Relaxed structures: Fm-3m BaS(100) on Pna21 CdP2(010)

5 cells of BaS(100) on 2 of CdP2(010), with [031] along [100]; the film is strained by +2.4% and −1.8% in the plane and +0.2% along its normal. The learned potential PET-MAD placed the film on the substrate, for up to three pairs of terminations. DFT then relaxed up to 6 Å on each side of the interface, with the rest of the substrate held and the rest of the film rigid, and the same atoms of each slab alone.

The interface (30 Ba, 28 Cd, 56 P and 30 S atoms), relaxed in r2SCAN+rVV10:
144
Lattice="0 9.9192 0 -10.3401 0 0 0 0 51.2" pbc="T T F"
Cd -5.304 1.208 6.698
Cd -0.134 1.208 6.698
P -7.185 9.587 7.121
P -2.014 9.587 7.121
P -8.476 1.167 8.18
P -3.306 1.167 8.18
P -5.917 8.567 8.579
P -0.747 8.567 8.579
Cd -7.952 3.349 9.346
Cd -2.782 3.349 9.346
P -9.641 9.915 9.623
P -4.471 9.915 9.623
P -9.675 5.179 9.741
P -4.505 5.179 9.741
Cd -7.695 8.373 10.452
Cd -2.525 8.373 10.452
P -5.921 3.811 10.793
P -0.75 3.811 10.793
P -8.575 6.155 11.347
P -3.405 6.155 11.347
Cd -5.185 1.514 11.601
Cd -0.015 1.514 11.601
P -6.998 4.927 12.308
P -1.828 4.927 12.308
P -6.983 9.857 12.522
P -1.813 9.857 12.522
Cd -10.337 6.48 13.207
Cd -5.167 6.48 13.207
P -8.55 1.186 13.431
P -3.38 1.186 13.431
P -5.965 8.733 14.066
P -0.795 8.733 14.066
Cd -7.752 3.439 14.289
Cd -2.582 3.439 14.289
P -9.568 0.062 14.974
P -4.398 0.062 14.974
P -9.568 5.022 15.223
P -4.398 5.022 15.223
Cd -7.752 8.398 15.908
Cd -2.582 8.398 15.908
P -5.965 3.774 16.132
P -0.795 3.774 16.132
P -8.55 6.145 16.767
P -3.38 6.145 16.767
Cd -10.337 1.521 16.99
Cd -5.167 1.521 16.99
P -6.983 4.897 17.675
P -1.813 4.897 17.675
P -6.983 9.857 17.924
P -1.813 9.857 17.924
Cd -10.337 6.48 18.609
Cd -5.167 6.48 18.609
P -8.55 1.186 18.833
P -3.38 1.186 18.833
P -5.965 8.733 19.468
P -0.795 8.733 19.468
Cd -7.752 3.439 19.692
Cd -2.582 3.439 19.692
P -9.584 0.081 20.391
P -4.424 0.088 20.389
P -9.569 5.017 20.609
P -4.412 5.007 20.611
Cd -7.771 8.426 21.284
Cd -2.62 8.42 21.264
P -0.815 3.771 21.535
P -5.988 3.767 21.564
P -8.464 6.115 22.129
P -3.315 6.114 22.125
Cd -10.247 1.589 22.443
Cd -5.114 1.561 22.472
P -1.899 0.069 23.21
P -7.066 4.743 23.193
P -1.927 4.703 23.169
P -7.034 0.003 23.282
Cd -0.204 6.518 23.491
Cd -5.34 6.585 23.561
P -8.458 1.364 24.306
P -3.342 1.329 24.384
P -0.765 8.725 24.56
P -5.999 8.711 24.772
P -9.701 0.154 25.599
P -4.562 0.178 25.758
Cd -8.016 8.31 26.261
Cd -2.462 8.864 26.356
Ba -3.345 2.334 28.299
Ba -7.378 4.23 28.449
S -8.383 7.266 28.521
S -4.293 5.333 28.56
Ba -1.21 6.202 28.606
Ba -5.284 8.344 28.626
Ba -9.468 0.503 28.743
S -0.183 3.372 28.678
S -6.434 1.334 28.784
S -2.144 9.236 28.803
S -3.263 2.33 31.712
S -7.41 4.346 31.703
Ba -4.308 5.284 31.718
S -1.184 6.317 31.746
Ba -6.342 1.372 31.811
Ba -0.183 3.33 31.776
Ba -8.424 7.296 31.775
S -5.336 8.278 31.777
S -9.483 0.333 31.86
Ba -2.243 9.293 31.856
Ba -9.47 0.354 34.978
S -6.368 1.346 34.978
Ba -3.266 2.338 34.978
S -0.164 3.33 34.978
Ba -7.402 4.322 34.978
S -4.3 5.314 34.978
Ba -1.198 6.306 34.978
S -8.436 7.298 34.978
Ba -5.334 8.29 34.978
S -2.232 9.281 34.978
S -9.47 0.354 38.177
Ba -6.368 1.346 38.177
S -3.266 2.338 38.177
Ba -0.164 3.33 38.177
S -7.402 4.322 38.177
Ba -4.3 5.314 38.177
S -1.198 6.306 38.177
Ba -8.436 7.298 38.177
S -5.334 8.29 38.177
Ba -2.232 9.281 38.177
Ba -9.475 0.354 41.382
S -6.368 1.349 41.39
Ba -3.271 2.337 41.382
S -0.164 3.333 41.39
Ba -7.407 4.321 41.382
S -4.3 5.317 41.39
Ba -1.203 6.305 41.382
S -8.436 7.301 41.39
Ba -5.339 8.289 41.382
S -2.232 9.284 41.39
S -9.475 0.349 44.513
Ba -6.372 1.339 44.516
S -3.271 2.333 44.513
Ba -0.168 3.323 44.516
S -7.407 4.317 44.513
Ba -4.303 5.306 44.516
S -1.203 6.3 44.513
Ba -8.44 7.29 44.516
S -5.339 8.284 44.513
Ba -2.236 9.274 44.516

The strained slab of Fm-3m BaS(100) alone (30 Ba and 30 S atoms), relaxed in r2SCAN+rVV10:
60
Lattice="0 9.9192 0 -10.3401 0 0 0 0 30.24" pbc="T T F"
Ba -9.466 0.349 7.183
S -6.364 1.343 7.185
Ba -3.262 2.333 7.183
S -0.16 3.327 7.185
Ba -7.398 4.317 7.183
S -4.296 5.311 7.185
Ba -1.194 6.301 7.183
S -8.432 7.294 7.185
Ba -5.33 8.285 7.183
S -2.228 9.278 7.185
S -9.47 0.354 10.307
Ba -6.366 1.344 10.315
S -3.266 2.338 10.307
Ba -0.162 3.328 10.315
S -7.402 4.322 10.307
Ba -4.298 5.312 10.315
S -1.198 6.306 10.307
Ba -8.434 7.296 10.315
S -5.334 8.29 10.307
Ba -2.23 9.28 10.315
Ba -9.469 0.352 13.519
S -6.367 1.344 13.519
Ba -3.265 2.336 13.519
S -0.163 3.328 13.519
Ba -7.401 4.32 13.519
S -4.299 5.312 13.519
Ba -1.197 6.304 13.519
S -8.435 7.296 13.519
Ba -5.333 8.288 13.519
S -2.231 9.28 13.519
S -9.469 0.352 16.718
Ba -6.367 1.344 16.718
S -3.265 2.336 16.718
Ba -0.163 3.328 16.718
S -7.401 4.32 16.718
Ba -4.299 5.312 16.718
S -1.197 6.304 16.718
Ba -8.435 7.296 16.718
S -5.333 8.288 16.718
Ba -2.231 9.28 16.718
Ba -9.473 0.352 19.923
S -6.367 1.347 19.931
Ba -3.269 2.336 19.923
S -0.163 3.331 19.931
Ba -7.405 4.319 19.923
S -4.299 5.315 19.931
Ba -1.201 6.303 19.923
S -8.435 7.299 19.931
Ba -5.337 8.287 19.923
S -2.231 9.283 19.931
S -9.474 0.347 23.054
Ba -6.37 1.337 23.057
S -3.269 2.331 23.054
Ba -0.166 3.321 23.057
S -7.405 4.315 23.054
Ba -4.302 5.305 23.057
S -1.201 6.299 23.054
Ba -8.438 7.289 23.057
S -5.337 8.283 23.054
Ba -2.234 9.273 23.057
